Relaxed structures: amorphous In53Sn27W20 oxide

A learned potential made each cell by melting and quenching, and DFT then relaxed it at 0 K.

A cell of the glass, with its volume free (In18O66Sn9W7), relaxed in r2SCAN+rVV10:
100
Lattice="11.0839 0 0 0 11.0839 0 0 0 11.0839" pbc="T T T"
In 8.331 4.03 0.199
O 9.054 9.249 0.436
Sn 1.982 7.523 0.455
In 1.143 3.749 0.591
Sn 5.236 6.316 0.716
O 3.555 3.182 0.806
O 5.639 1.81 0.851
O 8.395 6.001 0.948
O 1.54 1.784 1.18
O 9.82 0.48 1.302
O 4.231 10.586 1.297
O 3.811 7.574 1.381
In 10.286 6.552 1.721
O 6.464 7.64 1.765
O 5.834 4.853 1.929
O 7.152 10.531 1.907
In 3.575 1.353 1.973
O 8.475 2.991 1.962
O 10.966 4.591 2.056
W 8.875 10.203 2.121
Sn 0.332 0.967 2.419
O 1.23 7.25 2.397
In 5.088 9.124 2.453
In 6.676 2.302 2.676
O 9.356 8.425 2.759
O 0.388 10.039 2.78
O 2.7 5.095 3.123
In 7.223 6.145 3.11
O 2.165 0.526 3.483
O 4.634 2.369 3.494
In 9.662 3.91 3.555
In 4.597 4.456 3.619
O 9.252 6.124 3.721
O 9.083 10.845 3.812
O 10.825 2.134 3.85
W 1.835 6.386 4.044
O 7.335 4.221 4.093
O 5.438 6.465 4.213
O 3.121 9.286 4.346
O 5.743 9.739 4.259
W 1.486 10.037 4.305
O 6.88 1.583 4.604
Sn 9.805 7.826 4.697
O 0.701 8.259 4.689
O 0.539 5.51 4.775
In 7.43 10.709 5.19
O 3.048 6.684 5.33
O 8.182 8.719 5.373
O 9.487 3.502 5.643
O 4.857 4.144 5.671
O 0.699 10.894 5.656
In 10.535 1.629 5.845
Sn 5.283 1.969 5.919
In 4.554 9.68 5.979
Sn 7.644 4.007 6.088
Sn 5.064 6.16 6.167
O 3.461 1.418 6.4
O 9.857 7.076 6.54
O 5.859 0.072 6.594
O 8.882 0.597 6.582
O 7.08 5.84 6.661
O 5.696 8.095 6.959
O 2.885 9.072 7.125
O 6.675 2.73 7.18
In 7.882 7.762 7.235
O 0.633 2.597 7.274
O 4.229 6.206 7.93
O 7.865 9.749 8.054
In 2.586 1.931 8.187
O 9.672 4.861 8.168
Sn 10.691 6.662 8.289
W 8.491 0.281 8.435
O 1.043 5.274 8.357
O 9.4 2.218 8.545
O 0.648 8.411 8.48
O 1.671 0.051 8.602
W 10.707 3.421 8.701
W 2.305 9.497 8.798
O 3.682 3.59 8.889
In 5.065 7.995 9.018
O 9.06 7.58 9.098
Sn 2.879 5.45 9.186
O 3.99 9.909 9.329
O 9.983 10.905 9.295
O 7.261 0.796 9.608
O 1.205 2.907 9.65
O 4.381 1.5 9.707
O 2.991 7.515 9.69
O 6.28 6.586 10.094
In 10.632 9.194 10.209
O 6.558 3.593 10.316
O 6.245 9.155 10.363
W 4.803 3.128 10.526
O 10.251 3.834 10.538
O 4.393 5.05 10.54
In 5.541 11.043 10.702
O 1.602 9.425 10.769
In 7.772 7.781 10.871
O 11.068 7.274 11.004
O 1.962 5.528 11.05

A cell of the glass, with its volume free (In18O66Sn9W7), relaxed in r2SCAN+rVV10:
100
Lattice="10.9074 0 0 0 10.9074 0 0 0 10.9074" pbc="T T T"
O 4.342 3.627 0.073
In 0.81 10.502 0.111
O 4.415 7.101 0.157
In 3.182 5.422 0.328
O 1.196 5.95 0.267
O 9.842 9.321 0.269
In 10.8 4.242 0.372
O 10.237 1.12 0.458
O 2.605 9.292 0.54
O 8.77 3.284 0.731
In 7.598 5.129 0.806
W 8.536 1.395 0.868
W 3.059 2.132 0.859
O 6.58 2.09 1.234
Sn 4.473 8.874 1.373
O 1.814 0.997 1.494
Sn 8.423 8.536 1.662
O 10.239 7.329 1.846
O 6.061 4.665 2.136
O 7.615 6.763 2.131
O 6.478 9.34 2.214
O 3.891 2.562 2.388
O 0.126 3.722 2.368
O 3.061 5.18 2.44
O 8.491 0.692 2.457
W 6.164 2.893 2.819
O 4.063 10.23 2.85
O 4.506 7.429 2.876
O 2.179 8.164 3.132
O 9.201 9.18 3.402
W 2.933 6.481 3.624
In 6.255 6.569 3.633
Sn 10.861 7.907 3.624
O 5.579 1.27 3.698
O 7.648 3.049 3.7
O 10.747 1.288 3.993
W 0.349 2.991 3.979
Sn 5.998 10.159 4.024
O 1.226 6.193 4.238
O 5.11 3.895 4.302
Sn 2.653 9.948 4.274
O 2.053 3.225 4.43
O 0.684 9.611 4.51
In 3.908 2.232 4.731
O 9.742 6.857 4.85
In 9.467 10.711 4.784
O 6.6 8.324 5.039
O 10.282 3.866 5.162
O 3.866 6.307 5.153
O 7.392 0.018 5.278
O 7.057 5.697 5.269
O 4.403 9.62 5.323
O 2.66 0.735 5.357
Sn 6.298 4.029 5.957
In 0.018 5.649 6.101
In 8.172 7.295 6.185
O 5.433 2.187 6.299
O 9.589 9.05 6.45
O 9.502 0.998 6.588
O 1.778 4.878 6.887
O 1.116 7.566 6.867
In 7.27 1.357 7.014
In 5.562 9.133 7.003
O 7.829 3.397 7.068
O 0.964 10.401 7.139
In 3.418 6.083 7.199
O 0.891 2.275 7.291
O 9.253 5.872 7.285
O 5.179 4.869 7.398
In 2.656 0.819 7.504
W 0.113 8.855 7.611
O 7.097 7.953 8.001
W 10.498 1.216 8.131
O 4.334 7.697 8.131
O 6.954 10.486 8.141
O 4.118 10.445 8.198
O 3.392 2.618 8.302
Sn 1.762 3.752 8.574
In 8.765 4.496 8.683
O 9.918 10.425 8.746
O 9.772 7.963 8.793
O 6.278 2.195 9.005
O 9.33 2.22 8.975
Sn 5.021 3.722 9.087
O 3.231 5.144 9.126
O 10.891 4.274 9.151
O 1.145 0.852 9.314
O 1.156 8.771 9.34
Sn 8.303 9.361 9.332
In 3.26 8.95 9.486
In 5.967 7.134 9.617
In 5.674 0.396 9.746
O 6.613 5.081 9.756
O 5.216 9.392 10.445
O 7.717 0.148 10.631
O 9.262 5.645 10.565
In 10.714 7.343 10.648
O 7.581 8.097 10.705
O 3.95 0.962 10.782
O 1.828 3.266 10.865

A cell of the glass, with its volume free (In18O66Sn9W7), relaxed in r2SCAN+rVV10:
100
Lattice="11.026 0 0 0 11.026 0 0 0 11.026" pbc="T T T"
O 9.727 5.23 0.078
O 4.412 3.101 0.212
O 8.416 1.841 0.28
In 6.332 2.423 0.282
In 9.112 7.311 0.363
O 0.368 10.195 0.631
Sn 9.438 11.012 0.629
O 2.645 0.695 0.789
In 0.497 4.692 0.899
W 4.515 7.003 0.882
O 5.555 8.413 1.011
O 5.479 5.5 1.119
O 8.604 9.161 1.149
In 4.414 10.504 1.327
O 10.623 1.442 1.582
In 2.926 2.83 1.638
O 7.149 3.283 2.026
O 8.009 6.182 2.008
O 10.67 6.734 2.114
Sn 1.224 0.265 2.165
O 2.084 4.675 2.215
O 3.281 7.167 2.173
O 8.306 0.379 2.349
Sn 8.976 2.43 2.309
O 10.108 4.25 2.65
O 4.457 1.475 2.774
Sn 6.475 4.991 2.801
O 2.915 10.036 2.909
Sn 7.712 9.618 2.969
O 5.744 10.036 3.008
O 1.773 1.902 3.211
W 9.437 6.037 3.237
O 4.761 4.002 3.48
O 8.709 7.964 3.626
O 5.72 6.609 3.729
O 0.215 10.299 3.679
In 2.452 5.94 3.76
O 8.013 4.848 4.113
O 9.492 2.098 4.21
W 4.869 2.35 4.311
O 1.361 7.736 4.362
Sn 4.272 9.95 4.383
O 6.584 2.078 4.504
In 0.513 2.75 4.647
O 7.973 10.161 4.922
O 9.917 6.256 4.996
W 1.023 9.341 4.977
O 1.646 4.504 5.069
O 4.461 0.627 5.336
O 4.796 8.405 5.37
In 8.258 1.097 5.557
O 3.601 6.094 5.585
W 5.489 6.643 5.564
In 8.882 8.337 5.645
O 2.55 9.901 5.695
O 3.86 2.901 5.83
O 5.904 4.879 5.839
O 1.086 1.151 6.01
In 8.718 4.435 6.021
O 7.177 7.231 6.029
O 10.464 3.495 6.277
O 10.862 9.115 6.32
Sn 2.749 4.595 6.751
In 2.97 1.039 6.852
O 7.643 2.678 6.879
O 9.351 0.582 7.293
O 5.226 6.929 7.589
O 8.661 8.706 7.641
In 0.031 2.084 7.689
In 6.111 3.89 7.711
O 7.839 5.292 7.709
O 4.225 9.908 7.789
O 1.88 3.112 7.851
O 2.066 6.298 7.87
O 4.18 4.281 8.221
In 7.139 7.442 8.299
O 10.446 5.884 8.428
In 3.621 7.908 8.361
Sn 10.014 9.944 8.374
O 6.204 0.91 8.452
O 0.519 0.178 8.724
O 1.715 8.632 8.803
O 3.426 1.003 8.909
In 8.185 1.639 8.888
O 9.758 3.025 9.052
W 0.706 6.959 9.07
W 5.209 10.602 9.195
O 6.313 9.217 9.263
Sn 8.803 4.768 9.424
In 3.117 3.031 9.592
O 7.072 3.491 9.597
O 10.432 8.269 9.67
O 8.861 10.786 9.773
O 7.792 6.533 10.004
In 1.925 10.568 10.074
O 3.888 6.916 10.248
O 3.82 9.737 10.393
O 1.205 6.307 10.605
O 5.648 0.427 10.961
O 1.597 3.208 10.99

A cell of the glass, with its volume free (In18O66Sn9W7), relaxed in r2SCAN+rVV10:
100
Lattice="10.902 0 0 0 10.902 0 0 0 10.902" pbc="T T T"
Sn 1.845 1.757 0.047
O 2.687 3.575 0.062
O 0.139 3.15 0.25
O 6.062 0.61 0.29
O 0.814 5.951 0.269
O 2.45 10.71 0.324
In 4.399 10.262 0.526
O 10.355 8.671 0.695
O 5.585 5.798 0.842
O 7.526 8.238 0.825
O 8.589 5.279 1.061
Sn 10.505 4.755 1.299
In 4.326 4.126 1.405
W 7.575 1.065 1.474
O 9.282 1.686 1.532
Sn 5.72 7.608 1.64
In 0.842 9.975 1.56
O 1.016 1.132 1.773
In 1.997 6.804 1.835
In 9.002 7.43 2.007
O 3.714 2.141 2.155
O 6.878 2.509 2.275
O 5.083 9.434 2.286
O 2.741 5.029 2.65
O 10.708 6.368 2.658
O 7.622 10.672 2.666
O 1.504 8.523 2.969
O 10.366 3.816 3.084
O 6.937 7.075 3.07
O 5.387 4.414 3.225
O 4.085 7.203 3.196
In 10.768 1.801 3.277
O 10.744 10.262 3.547
O 3.167 10.827 3.655
W 3.501 1.665 3.851
In 7.256 3.835 3.855
O 8.929 8.218 4.143
In 4.251 9.084 4.226
Sn 4.006 5.4 4.275
O 8.417 5.537 4.321
O 9.086 1.582 4.392
O 1.681 2.015 4.427
O 5.182 1.45 4.48
In 10.467 5.369 4.546
In 8.757 10.336 4.462
W 0.76 8.926 4.761
W 7.442 7.11 4.882
O 3.639 3.468 5.044
O 6.138 8.572 5.039
O 6.096 5.832 5.333
O 0.453 7.235 5.317
O 2.382 9.081 5.392
O 1.154 4.652 5.565
O 7.209 3.178 5.826
O 10.706 9.902 6.038
O 3.634 6.246 6.058
O 7.792 10.831 6.192
In 5.313 2.507 6.312
Sn 1.784 2.918 6.289
In 8.766 1.944 6.377
O 3.301 1.589 6.598
O 9.427 4.995 6.618
O 7.868 7.533 6.613
O 4.509 10.143 6.571
O 0.091 1.811 6.814
In 1.806 6.075 7.014
In 6.499 9.361 7.007
In 5.569 5.885 7.343
O 5.008 3.969 7.719
O 1.946 10.544 7.733
Sn 10.879 0.044 7.882
W 3.639 0.162 7.892
O 2.189 4.048 7.937
O 5.561 1.178 8.016
O 5.161 7.786 8.059
O 0.126 6.294 8.183
W 9.234 5.559 8.303
O 2.302 7.824 8.325
O 8.872 1.298 8.363
O 7.309 5.438 8.589
O 10.359 9.353 8.893
O 7.064 9.794 8.923
Sn 3.727 3.661 9.219
O 9.572 4.081 9.219
O 4.069 9.883 9.232
Sn 7.006 0.855 9.332
O 3.239 1.61 9.257
O 3.897 5.89 9.414
W 3.793 7.685 9.398
O 9.161 7.001 9.558
O 0.371 1.08 9.658
In 0.468 7.626 9.837
In 8.615 9.01 10.113
Sn 9.638 2.122 10.203
O 7.684 2.579 10.431
O 5.276 3.512 10.504
In 7.02 4.702 10.633
O 8.516 0.23 10.705
O 4.931 8.257 10.795
O 2.438 7.933 10.866

A cell of the glass, with its volume free (In18O66Sn9W7), relaxed in r2SCAN+rVV10:
100
Lattice="11.0617 0 0 0 11.0617 0 0 0 11.0617" pbc="T T T"
O 6.262 0.716 0.036
O 4.228 3.373 0.218
O 0.488 6.505 0.458
O 3.57 0.195 0.63
O 1.092 1.185 0.719
O 3.596 8.581 0.687
W 7.754 1.073 1.038
O 4.036 5.967 1.24
O 6.827 7.986 1.216
O 1.986 4.336 1.26
O 10.13 4.247 1.362
W 4.967 7.668 1.36
O 10.931 9.423 1.365
In 8.935 8.536 1.692
O 8.161 10.511 1.737
O 9.788 1.467 1.772
W 3.84 3.82 1.967
Sn 0.519 5.47 2.233
Sn 0.302 0.359 2.404
O 7.309 2.125 2.373
O 5.15 9.528 2.461
O 3.735 2.132 2.555
O 5.431 4.282 2.634
In 3.892 0.049 2.704
O 1.869 6.877 2.853
O 10.27 7.015 2.942
O 1.978 10.402 2.864
O 5.059 7.112 3.21
In 9.444 3.061 3.288
In 0.896 8.616 3.273
O 2.945 4.466 3.592
O 8.203 8.31 3.643
O 0.491 1.971 3.715
O 8.262 4.772 3.765
O 11.011 4.578 3.953
O 10.734 10.292 3.997
In 6.207 8.869 4.088
In 3.301 6.481 4.318
In 6.291 4.764 4.456
Sn 9.084 6.464 4.533
Sn 1.508 3.677 4.864
O 4.194 11.048 4.931
O 9.137 1.761 4.964
O 2.424 8.376 5.019
In 9.027 9.818 4.973
O 2.691 2.132 5.142
O 7.157 10.508 5.103
O 6.09 2.807 5.277
O 7.141 6.668 5.276
In 0.052 1.037 5.614
O 4.744 5.674 5.654
O 9.918 8.069 5.696
O 4.999 8.609 5.771
O 1.886 5.434 5.865
W 3.192 9.793 5.923
In 7.447 1.3 6.047
Sn 4.404 1.997 5.973
O 1.7 10.782 5.997
O 9.486 5.635 6.383
O 0.432 2.945 6.459
Sn 5.943 7.095 6.803
O 9.774 10.855 6.79
O 5.56 0.885 7.118
In 3.316 5.395 7.314
O 3.908 3.331 7.394
Sn 9.56 7.377 7.52
In 10.542 4.294 7.652
O 6.407 5.136 7.72
O 3.408 9.677 7.66
O 8.508 3.291 7.804
O 4.379 7.036 7.974
O 7.601 7.745 7.966
O 7.8 0.6 8.162
O 10.306 9.03 8.591
O 10.572 6.252 8.73
W 9.406 10.744 8.674
W 7.213 3.991 8.79
Sn 5.926 0.48 9.089
O 5.939 2.756 9.236
O 3.938 0.974 9.296
O 2.911 4.837 9.251
O 5.703 9.593 9.286
O 10.516 0.81 9.401
Sn 3.737 3.042 9.364
In 3.897 8.498 9.422
O 1.896 2.224 9.683
O 10.688 3.918 9.663
O 2.07 7.574 9.66
O 1.626 10.166 9.909
O 8.418 10.076 10.041
O 7.825 4.999 10.116
In 7.18 8.221 10.081
W 2.362 0.599 10.487
O 5.35 7.227 10.506
In 0.323 8.427 10.473
In 9.82 5.557 10.664
O 8.499 2.088 10.753
In 2.468 5.95 10.894
O 9.157 7.601 10.856
In 10.598 2.479 11.044
